Relaxed structures: Pnma Ni2Ge(001) on I-42m Cu2HgGeS4(110)

2 cells of Ni2Ge(001) on 1 of Cu2HgGeS4(110), with [110] along [1-11]; the film is strained by +3.2% and +2.5% in the plane and −2.2% along its normal. The learned potential PET-MAD placed the film on the substrate, for up to three pairs of terminations. DFT then relaxed up to 6 Å on each side of the interface, with the rest of the substrate held and the rest of the film rigid, and the same atoms of each slab alone.

The interface (12 Cu, 22 Ge, 6 Hg, 32 Ni and 24 S atoms), relaxed in r2SCAN+rVV10:
96
Lattice="6.5057 0 0 -1.8709 6.2309 0 0 0 50.4" pbc="T T F"
S 5.654 0.709 6.811
Cu 3.713 0.481 7.598
Ge 6.45 0.008 8.691
S 4.916 4.013 8.691
S 2.125 0.643 8.988
Hg 2.739 3.097 9.21
S 5.414 0.829 10.558
Cu 5.505 3.138 10.72
Cu 1.454 6.194 10.841
S 1.155 3.945 10.984
Hg 0 0 12.725
S 2.41 0.869 12.725
Ge 2.317 3.115 12.725
S 4.495 3.673 12.725
S 1.182 3.96 14.472
Cu 3.253 0 14.666
Cu -0.935 3.115 14.666
S 5.37 0.844 14.86
Ge 0 0 16.608
S 2.178 0.558 16.608
Hg 2.317 3.115 16.608
S 4.727 3.984 16.608
S 5.37 0.844 18.355
Cu 3.253 0 18.549
Cu -0.935 3.115 18.549
S 1.182 3.96 18.743
Hg 0 0 20.491
S 2.41 0.869 20.491
Ge 2.317 3.115 20.491
S 4.495 3.673 20.491
S 1.182 3.96 22.238
Cu 3.253 0 22.432
Cu -0.935 3.115 22.432
S 5.37 0.844 22.626
Ge 0 0 24.373
S 2.178 0.558 24.373
Hg 2.317 3.115 24.373
S 4.727 3.984 24.373
S 5.39 0.826 26.139
Cu -0.886 3.109 26.268
Cu 3.21 0.091 26.387
S 1.17 4.034 26.436
Ge 2.193 3.117 28.224
S 4.443 3.575 28.177
S 2.291 0.908 28.311
Hg 4.212 6.224 28.503
Cu 5.269 2.038 29.688
S 0.778 4.331 29.747
Ni 5.068 4.346 30.275
Ni 3.055 1.216 30.453
Ni 3.441 6.143 30.988
Ni 0.934 2.675 31.163
Ge 1.04 0.36 31.491
Ge 3.161 3.579 31.528
Ni 1.14 5.157 31.774
Ni 5.011 2.241 32.046
Ni 2.587 1.62 32.822
Ni 4.8 4.815 32.774
Ge 4.455 0.246 33.14
Ge 0.159 3.45 33.211
Ni 0.175 1.054 33.772
Ni 2.449 4.117 33.817
Ni 0.399 5.683 34.371
Ni 4.563 2.64 34.49
Ge 2.328 1.843 35.082
Ge 4.638 5 35.076
Ni 4.612 0.15 35.447
Ni 0.456 3.246 35.48
Ni 0.702 0.659 36.281
Ni 3.019 3.774 36.281
Ge 5.327 2.04 36.655
Ge 1.138 5.155 36.655
Ni 3.089 1.3 37.293
Ni -1.1 4.415 37.293
Ni 0.994 2.858 37.943
Ni 3.312 5.973 37.943
Ge 0.914 0.482 38.584
Ge 3.232 3.598 38.584
Ni 5.099 2.215 38.937
Ni 0.911 5.33 38.937
Ni 2.518 1.709 39.813
Ni 4.835 4.824 39.813
Ge 4.412 0.304 40.168
Ge 0.224 3.42 40.168
Ni 0.131 1.069 40.775
Ni 2.448 4.185 40.775
Ni 4.574 2.603 41.367
Ni 0.386 5.718 41.367
Ge 2.461 1.754 42.177
Ge 4.778 4.869 42.177
Ni 4.723 0.072 42.483
Ni 0.535 3.188 42.483
Ni 0.711 0.637 43.15
Ni 3.028 3.752 43.15
Ge 5.28 2.078 43.604
Ge 1.092 5.193 43.604

The strained slab of Pnma Ni2Ge(001) alone (16 Ge and 32 Ni atoms), relaxed in r2SCAN+rVV10:
48
Lattice="6.5057 0 0 -1.8709 6.2309 0 0 0 25.92" pbc="T T F"
Ni 3.25 1.102 6.578
Ni -0.9 4.269 6.587
Ni 0.963 2.604 6.899
Ge 3.214 3.585 6.915
Ni 3.51 6.028 6.888
Ge 1.149 0.286 7.297
Ni 1.275 5.033 7.416
Ni 5.068 2.205 7.729
Ni 2.55 1.881 8.669
Ni 4.637 4.719 8.671
Ge 4.327 0.292 8.878
Ge 0.17 3.481 8.877
Ni 0.127 1.049 9.515
Ni 2.367 4.207 9.664
Ni 0.316 5.745 10.114
Ni 4.504 2.627 10.21
Ge 2.231 1.889 10.89
Ge 4.569 5.024 10.892
Ni 4.523 0.191 11.203
Ni 0.329 3.306 11.203
Ni 0.618 0.69 12.051
Ni 2.935 3.805 12.051
Ge 5.243 2.071 12.425
Ge 1.055 5.186 12.425
Ni 3.005 1.331 13.063
Ni -1.183 4.446 13.063
Ni 0.911 2.889 13.713
Ni 3.228 6.004 13.713
Ge 0.831 0.513 14.354
Ge 3.148 3.629 14.354
Ni 5.016 2.246 14.706
Ni 0.827 5.362 14.706
Ni 2.434 1.74 15.583
Ni 4.752 4.855 15.583
Ge 4.329 0.335 15.938
Ge 0.14 3.451 15.938
Ni 0.047 1.101 16.545
Ni 2.365 4.216 16.545
Ni 4.491 2.634 17.137
Ni 0.303 5.749 17.137
Ge 2.377 1.785 17.947
Ge 4.694 4.9 17.947
Ni 4.64 0.103 18.253
Ni 0.451 3.219 18.253
Ni 0.627 0.668 18.92
Ni 2.945 3.783 18.92
Ge 5.196 2.109 19.374
Ge 1.008 5.224 19.374

The interface (12 Cu, 22 Ge, 6 Hg, 32 Ni and 24 S atoms), relaxed in r2SCAN+rVV10:
96
Lattice="6.5057 0 0 -1.8709 6.2309 0 0 0 50.4" pbc="T T F"
S 5.654 0.709 6.678
Cu 3.713 0.481 7.465
Ge 6.45 0.008 8.558
S 4.916 4.013 8.558
S 2.125 0.643 8.855
Hg 2.739 3.097 9.077
S 5.414 0.829 10.425
Cu 5.505 3.138 10.587
Cu 1.454 6.194 10.708
S 1.155 3.945 10.851
Hg 0 0 12.592
S 2.41 0.869 12.592
Ge 2.317 3.115 12.592
S 4.495 3.673 12.592
S 1.182 3.96 14.339
Cu 3.253 0 14.533
Cu -0.935 3.115 14.533
S 5.37 0.844 14.727
Ge 0 0 16.475
S 2.178 0.558 16.475
Hg 2.317 3.115 16.475
S 4.727 3.984 16.475
S 5.37 0.844 18.222
Cu 3.253 0 18.416
Cu -0.935 3.115 18.416
S 1.182 3.96 18.61
Hg 0 0 20.357
S 2.41 0.869 20.357
Ge 2.317 3.115 20.357
S 4.495 3.673 20.357
S 1.182 3.96 22.105
Cu 3.253 0 22.299
Cu -0.935 3.115 22.299
S 5.37 0.844 22.493
Ge 0 0 24.24
S 2.178 0.558 24.24
Hg 2.317 3.115 24.24
S 4.727 3.984 24.24
S 5.47 0.753 26.069
Cu -0.864 3.012 26.079
Cu 3.289 0.067 26.197
S 1.175 4.011 26.32
S 4.542 3.733 27.924
Ge 2.398 3.117 27.958
S 2.328 0.896 28.082
Hg 6.278 0.275 28.873
Cu 4.894 2.34 29.631
S 1.401 4.141 29.81
Ni 0.647 2.349 30.845
Ni 2.769 5.636 30.756
Ge 2.584 1.026 31.04
Ge 4.628 4.171 31.175
Ni 0.399 4.941 31.778
Ni 4.638 1.809 31.936
Ni 0.245 0.207 32.247
Ni 2.568 3.384 32.435
Ge 0.317 2.566 33.097
Ge 2.582 5.748 33.074
Ni 2.517 0.922 33.424
Ni 4.943 4.001 33.464
Ni 5.18 1.375 34.302
Ni 0.94 4.533 34.264
Ge 3.292 2.786 34.629
Ge -0.954 5.938 34.613
Ni 1.055 2.04 35.31
Ni 3.354 5.133 35.275
Ni 3.129 0.479 35.933
Ni -1.051 3.595 35.955
Ge 5.373 1.241 36.569
Ge 1.185 4.356 36.569
Ni 3.045 2.954 36.943
Ni -1.143 6.07 36.943
Ni 0.498 2.453 37.769
Ni 2.816 5.568 37.769
Ge 2.361 1.048 38.143
Ge 4.679 4.164 38.143
Ni 4.613 1.808 38.781
Ni 0.425 4.923 38.781
Ni 0.184 0.261 39.377
Ni 2.502 3.376 39.377
Ge 0.303 2.592 40.115
Ge 2.621 5.707 40.115
Ni 2.603 0.882 40.42
Ni 4.92 3.998 40.42
Ni 5.18 1.384 41.281
Ni 0.991 4.499 41.281
Ge 3.259 2.813 41.562
Ge -0.93 5.929 41.562
Ni 1.025 2.055 42.45
Ni 3.342 5.171 42.45
Ni 3.163 0.466 42.828
Ni -1.025 3.582 42.828
Ge 5.343 1.267 43.637
Ge 1.155 4.382 43.637
Ni 3.121 2.919 43.753
Ni -1.067 6.034 43.753

The strained slab of Pnma Ni2Ge(001) alone (16 Ge and 32 Ni atoms), relaxed in r2SCAN+rVV10:
48
Lattice="6.5057 0 0 -1.8709 6.2309 0 0 0 25.92" pbc="T T F"
Ni 0.532 2.417 6.596
Ni 2.875 5.512 6.599
Ge 2.497 0.954 6.707
Ge 4.832 4.056 6.705
Ni 4.697 1.727 7.496
Ni 0.518 4.855 7.497
Ni 0.334 0.143 7.881
Ni 2.651 3.258 7.879
Ge 0.375 2.527 8.781
Ge 2.679 5.66 8.779
Ni 2.623 0.86 9.078
Ni 4.955 3.963 9.074
Ni 5.186 1.374 9.918
Ni 1.007 4.479 9.916
Ge 3.297 2.782 10.237
Ge -0.887 5.884 10.238
Ni 1.106 1.981 10.949
Ni 3.424 5.104 10.94
Ni 3.183 0.441 11.578
Ni -1.004 3.559 11.58
Ge 5.422 1.203 12.201
Ge 1.233 4.319 12.201
Ni 3.094 2.917 12.576
Ni -1.094 6.032 12.576
Ni 0.547 2.415 13.402
Ni 2.865 5.53 13.402
Ge 2.41 1.011 13.776
Ge 4.728 4.126 13.776
Ni 4.662 1.77 14.414
Ni 0.474 4.885 14.414
Ni 0.233 0.223 15.009
Ni 2.551 3.339 15.009
Ge 0.352 2.554 15.747
Ge 2.67 5.67 15.747
Ni 2.652 0.845 16.053
Ni 4.969 3.96 16.053
Ni 5.229 1.346 16.914
Ni 1.04 4.462 16.914
Ge 3.308 2.776 17.194
Ge -0.881 5.891 17.194
Ni 1.073 2.018 18.082
Ni 3.391 5.133 18.082
Ni 3.212 0.428 18.461
Ni -0.976 3.544 18.461
Ge 5.392 1.229 19.269
Ge 1.204 4.345 19.269
Ni 3.17 2.881 19.385
Ni -1.018 5.997 19.385

The interface (12 Cu, 22 Ge, 6 Hg, 32 Ni and 24 S atoms), relaxed in r2SCAN+rVV10:
96
Lattice="6.5057 0 0 -1.8709 6.2309 0 0 0 50.4" pbc="T T F"
S 5.654 0.709 6.634
Cu 3.713 0.481 7.421
Ge 6.45 0.008 8.514
S 4.916 4.013 8.514
S 2.125 0.643 8.811
Hg 2.739 3.097 9.033
S 5.414 0.829 10.381
Cu 5.505 3.138 10.543
Cu 1.454 6.194 10.663
S 1.155 3.945 10.807
Hg 0 0 12.547
S 2.41 0.869 12.547
Ge 2.317 3.115 12.547
S 4.495 3.673 12.547
S 1.182 3.96 14.295
Cu 3.253 0 14.489
Cu -0.935 3.115 14.489
S 5.37 0.844 14.683
Ge 0 0 16.43
S 2.178 0.558 16.43
Hg 2.317 3.115 16.43
S 4.727 3.984 16.43
S 5.37 0.844 18.178
Cu 3.253 0 18.372
Cu -0.935 3.115 18.372
S 1.182 3.96 18.566
Hg 0 0 20.313
S 2.41 0.869 20.313
Ge 2.317 3.115 20.313
S 4.495 3.673 20.313
S 1.182 3.96 22.061
Cu 3.253 0 22.255
Cu -0.935 3.115 22.255
S 5.37 0.844 22.449
Ge 0 0 24.196
S 2.178 0.558 24.196
Hg 2.317 3.115 24.196
S 4.727 3.984 24.196
S 5.442 0.774 26.034
Cu 5.487 3.046 26.121
Cu 3.284 0.009 26.154
S 1.089 3.95 26.212
Ge 2.234 3.043 27.884
S 4.353 3.758 27.945
S 2.389 0.821 28.091
Hg 6.087 0.202 28.632
S 0.984 3.747 29.587
Cu 5.404 2.664 29.671
Ge 3.393 1.293 30.433
Ni 5.477 0.478 31.094
Ni 1.996 2.948 31.343
Ge -1.354 4.985 31.296
Ni 1.927 0.456 32.044
Ni 4.464 2.92 31.964
Ge 2.245 5.071 32.17
Ge 0.125 1.994 32.395
Ni 0.122 4.296 33.096
Ni 4.25 0.94 33.268
Ni 2.152 2.569 33.741
Ni 4.599 6.03 33.656
Ge 4.277 3.621 34.193
Ge 2.223 0.253 34.398
Ni 2.269 5.025 34.583
Ni -0.372 2.208 34.669
Ni -0.587 4.694 35.532
Ni 3.705 1.684 35.551
Ge 5.544 0.223 35.844
Ge 1.32 3.315 35.874
Ni 1.267 0.959 36.52
Ni 3.585 4.075 36.52
Ni 5.678 2.517 37.166
Ni 1.49 5.632 37.166
Ge 3.439 1.778 37.806
Ge -0.749 4.894 37.806
Ni 5.749 0.042 38.181
Ni 1.561 3.157 38.181
Ni 1.813 0.573 39.007
Ni 4.13 3.689 39.007
Ge -0.072 1.956 39.362
Ge 2.246 5.072 39.362
Ni 4.169 1.226 40.058
Ni -0.019 4.342 40.058
Ni 2.058 2.799 40.688
Ni 4.376 5.914 40.688
Ge 2.02 0.409 41.302
Ge 4.337 3.524 41.302
Ni -0.311 2.14 41.602
Ni 2.006 5.255 41.602
Ni 3.546 1.694 42.601
Ni -0.642 4.81 42.601
Ge 5.445 0.282 43.162
Ge 1.256 3.397 43.162
Ni 1.174 1.04 43.323
Ni 3.491 4.156 43.323
Ni 5.495 2.666 43.759
Ni 1.307 5.782 43.759

The strained slab of Pnma Ni2Ge(001) alone (16 Ge and 32 Ni atoms), relaxed in r2SCAN+rVV10:
48
Lattice="6.5057 0 0 -1.8709 6.2309 0 0 0 26.88" pbc="T T F"
Ge 3.784 1.375 6.883
Ni 5.859 0.463 7.494
Ge -1.122 4.926 7.496
Ni 5.105 2.837 8.134
Ni 2.694 2.949 8.235
Ge 2.361 5.195 8.184
Ni 2.167 0.358 8.267
Ge 0.59 1.969 8.681
Ni 0.41 4.248 9.332
Ni 4.358 0.952 9.499
Ni -1.711 5.974 9.851
Ge 4.301 3.417 10.266
Ni 2.137 2.321 10.414
Ge 2.425 0.051 10.719
Ni 2.515 4.901 10.659
Ni -0.318 2.156 10.897
Ni -0.701 4.611 11.729
Ni 3.918 1.528 11.857
Ge 5.705 0.094 12.034
Ge 1.277 3.408 12.183
Ni 1.319 0.907 12.761
Ni 3.636 4.022 12.761
Ni 5.73 2.464 13.408
Ni 1.542 5.58 13.408
Ge 3.491 1.726 14.048
Ge -0.698 4.841 14.048
Ni 1.613 3.104 14.423
Ni 3.93 6.22 14.423
Ni 1.865 0.521 15.249
Ni 4.182 3.636 15.249
Ge -0.02 1.903 15.604
Ge 2.297 5.019 15.604
Ni 4.221 1.173 16.3
Ni 0.033 4.289 16.3
Ni 2.11 2.746 16.93
Ni 4.428 5.862 16.93
Ge 2.071 0.356 17.544
Ge 4.389 3.471 17.544
Ni -0.26 2.087 17.844
Ni 2.058 5.202 17.844
Ni 3.598 1.642 18.843
Ni -0.591 4.757 18.843
Ge 5.496 0.229 19.403
Ge 1.308 3.345 19.403
Ni 1.226 0.988 19.564
Ni 3.543 4.103 19.564
Ni 5.547 2.613 20.001
Ni 1.359 5.729 20.001
